Relaxed structures from a DFT study of Mo(CH3C(CH2)(CH3)N)((CH3)3CN) adsorbed on Mo(321)

They can include metastable forms and reference structures, such as a clean host or a free molecule. Learned potentials proposed many of the starting structures, and made any amorphous part.

A slab (C8H17Mo100N2), relaxed in rev-vdW-DF2 with the first 45 atoms held:
127
Lattice="13.6343 0 0 -5.9991 12.2436 0 0 0 27.5" pbc="T T F"
Mo 0 0 6
Mo 2.363 1.36 6
Mo 4.727 2.721 6
Mo 7.09 4.081 6
Mo 9.453 5.442 6
Mo -1.818 6.802 6
Mo 0.545 8.162 6
Mo 2.909 9.523 6
Mo 5.272 10.883 6
Mo 9.271 0.291 6.841
Mo 11.635 1.652 6.841
Mo 0.364 3.012 6.841
Mo 2.727 4.373 6.841
Mo 5.09 5.733 6.841
Mo 7.453 7.093 6.841
Mo -3.818 8.454 6.841
Mo -1.454 9.814 6.841
Mo 0.909 11.175 6.841
Mo 4.908 0.583 7.683
Mo 7.272 1.943 7.683
Mo 9.635 3.304 7.683
Mo -1.636 4.664 7.683
Mo 0.727 6.025 7.683
Mo 3.09 7.385 7.683
Mo 5.454 8.745 7.683
Mo 7.817 10.106 7.683
Mo -3.454 11.466 7.683
Mo 0.545 0.875 8.525
Mo 2.909 2.235 8.525
Mo 5.272 3.595 8.525
Mo 7.635 4.956 8.525
Mo 9.998 6.316 8.525
Mo -1.272 7.677 8.525
Mo 1.091 9.037 8.525
Mo 3.454 10.397 8.525
Mo 5.817 11.758 8.525
Mo 9.817 1.166 9.366
Mo 12.18 2.526 9.366
Mo 0.909 3.887 9.366
Mo 3.272 5.247 9.366
Mo 5.636 6.608 9.366
Mo 7.999 7.968 9.366
Mo -3.272 9.328 9.366
Mo -0.909 10.689 9.366
Mo 1.454 12.049 9.366
Mo 3.093 0.106 10.212
Mo 5.466 1.47 10.211
Mo 7.823 2.838 10.215
Mo 10.189 4.192 10.212
Mo -1.083 5.554 10.221
Mo 1.272 6.915 10.218
Mo 3.643 8.268 10.185
Mo 6.005 9.635 10.232
Mo -5.271 10.995 10.224
Mo 1.658 9.927 11.048
Mo 12.383 0.419 11.083
Mo 1.119 1.778 11.069
Mo 3.483 3.126 11.06
Mo 5.846 4.504 11.074
Mo 8.213 5.863 11.068
Mo -3.061 7.227 11.066
Mo -0.699 8.581 11.073
Mo 4.017 11.315 11.086
Mo 8.014 0.7 11.918
Mo 10.381 2.099 11.9
Mo -0.88 3.429 11.914
Mo 1.48 4.783 11.907
Mo 3.811 6.14 11.863
Mo 6.197 7.489 11.924
Mo 8.571 8.877 11.905
Mo -2.706 10.235 11.911
Mo -0.354 11.576 11.883
Mo 4.171 9.132 12.727
Mo 3.659 0.98 12.759
Mo 6.011 2.342 12.766
Mo 8.36 3.701 12.788
Mo 10.726 5.071 12.772
Mo -0.543 6.42 12.775
Mo 1.826 7.765 12.758
Mo -4.738 11.86 12.785
Mo 6.544 10.515 12.869
Mo 12.894 1.264 13.498
Mo 1.623 2.6 13.485
Mo 3.978 3.985 13.48
Mo 6.319 5.323 13.495
Mo 8.73 6.669 13.484
Mo -2.589 8.045 13.48
Mo -0.196 9.436 13.49
Mo 2.096 10.769 13.562
Mo 4.575 12.17 13.573
Mo 8.51 1.509 14.242
Mo 10.888 2.912 14.217
Mo -0.359 4.252 14.221
Mo 2.038 5.617 14.241
Mo -2.156 11.095 14.235
Mo 6.105 0.232 14.311
Mo 4.331 6.917 14.329
Mo 6.803 8.365 14.291
Mo -4.537 9.68 14.251
Mo 4.503 9.822 15.023
N 3.311 11.462 15.181
N 5.342 8.088 15.767
C 7.552 0.679 16.139
H 6.581 0.169 16.416
C 2.724 11.959 16.482
H 6.279 5.695 16.72
H 1.458 10.192 16.674
H 10.163 1.33 16.771
H 7.548 1.587 16.77
H 7.559 6.925 16.869
H 3.879 6.277 17.199
C 5.538 7.692 17.195
C 9.806 0.43 17.299
C 6.596 6.585 17.286
C 2.215 10.737 17.26
H 3.045 10.044 17.486
H 4.677 12.017 17.459
H 6.956 9.305 17.568
H 3.414 7.925 17.692
C 4.21 7.168 17.761
C 6.016 8.916 17.989
H 5.269 9.727 17.961
H 1.772 11.049 18.218
H 9.407 0.735 18.279
H 6.754 6.295 18.337
H 4.324 6.88 18.818
H 6.186 8.653 19.044

A slab (C8H17Mo100N2), relaxed in rev-vdW-DF2 with the first 45 atoms held:
127
Lattice="13.6343 0 0 -5.9991 12.2436 0 0 0 27.5" pbc="T T F"
Mo 0 0 6
Mo 2.363 1.36 6
Mo 4.727 2.721 6
Mo 7.09 4.081 6
Mo 9.453 5.442 6
Mo -1.818 6.802 6
Mo 0.545 8.162 6
Mo 2.909 9.523 6
Mo 5.272 10.883 6
Mo 9.271 0.291 6.841
Mo 11.635 1.652 6.841
Mo 0.364 3.012 6.841
Mo 2.727 4.373 6.841
Mo 5.09 5.733 6.841
Mo 7.453 7.093 6.841
Mo -3.818 8.454 6.841
Mo -1.454 9.814 6.841
Mo 0.909 11.175 6.841
Mo 4.908 0.583 7.683
Mo 7.272 1.943 7.683
Mo 9.635 3.304 7.683
Mo -1.636 4.664 7.683
Mo 0.727 6.025 7.683
Mo 3.09 7.385 7.683
Mo 5.454 8.745 7.683
Mo 7.817 10.106 7.683
Mo -3.454 11.466 7.683
Mo 0.545 0.875 8.525
Mo 2.909 2.235 8.525
Mo 5.272 3.595 8.525
Mo 7.635 4.956 8.525
Mo 9.998 6.316 8.525
Mo -1.272 7.677 8.525
Mo 1.091 9.037 8.525
Mo 3.454 10.397 8.525
Mo 5.817 11.758 8.525
Mo 9.817 1.166 9.366
Mo 12.18 2.526 9.366
Mo 0.909 3.887 9.366
Mo 3.272 5.247 9.366
Mo 5.636 6.608 9.366
Mo 7.999 7.968 9.366
Mo -3.272 9.328 9.366
Mo -0.909 10.689 9.366
Mo 1.454 12.049 9.366
Mo 3.099 0.111 10.212
Mo 5.462 1.472 10.221
Mo 7.817 2.834 10.218
Mo 10.188 4.187 10.185
Mo -1.084 5.554 10.232
Mo 1.273 6.914 10.224
Mo 3.638 8.268 10.212
Mo 6.011 9.633 10.211
Mo -5.266 11.001 10.215
Mo 8.203 5.846 11.047
Mo 12.39 0.423 11.074
Mo 1.123 1.782 11.068
Mo 3.483 3.146 11.066
Mo 5.846 4.5 11.073
Mo -3.073 7.234 11.085
Mo -0.706 8.582 11.083
Mo 1.665 9.941 11.069
Mo 4.028 11.289 11.06
Mo 8.024 0.702 11.908
Mo 10.355 2.059 11.864
Mo -0.893 3.408 11.924
Mo 1.481 4.796 11.905
Mo 3.839 6.154 11.91
Mo 6.19 7.495 11.882
Mo 8.56 8.863 11.918
Mo -2.707 10.261 11.9
Mo -0.335 11.591 11.914
Mo 10.716 5.051 12.727
Mo 3.636 0.99 12.773
Mo 6.001 2.339 12.775
Mo 8.371 3.684 12.758
Mo 1.806 7.779 12.785
Mo 4.205 9.142 12.759
Mo 6.556 10.504 12.766
Mo -4.729 11.863 12.788
Mo -0.545 6.434 12.869
Mo 12.863 1.242 13.496
Mo 1.64 2.588 13.484
Mo 3.955 3.964 13.48
Mo 6.348 5.355 13.489
Mo -0.195 9.427 13.498
Mo 2.168 10.762 13.485
Mo 4.524 12.148 13.48
Mo 8.64 6.688 13.561
Mo -2.515 8.089 13.573
Mo 6.186 0.171 14.221
Mo 8.583 1.536 14.241
Mo 4.388 7.014 14.235
Mo -4.579 9.67 14.242
Mo -2.201 11.074 14.217
Mo 10.876 2.837 14.33
Mo -0.288 4.284 14.291
Mo 2.007 5.599 14.251
Mo 6.65 8.394 14.311
Mo -2.586 5.74 15.023
N 9.855 7.38 15.18
N -1.748 4.008 15.769
C 8.097 8.841 16.14
H 7.123 8.341 16.421
C 9.262 7.87 16.482
H -0.761 1.633 16.721
H 7.984 6.112 16.655
H -2.926 9.477 16.787
H 8.101 9.751 16.767
H 0.492 2.89 16.873
H 10.457 2.17 17.196
C -1.545 3.615 17.197
C 8.745 6.644 17.247
C -0.463 2.53 17.288
C -3.29 8.575 17.309
H 9.569 5.941 17.464
H -2.424 7.914 17.468
H -0.161 5.257 17.571
H 9.963 3.807 17.698
C 10.772 3.064 17.762
C -1.091 4.847 17.993
H -1.856 5.64 17.972
H 8.304 6.949 18.209
H -0.3 2.242 18.339
H -3.692 8.876 18.288
H 10.894 2.773 18.817
H -0.912 4.583 19.047
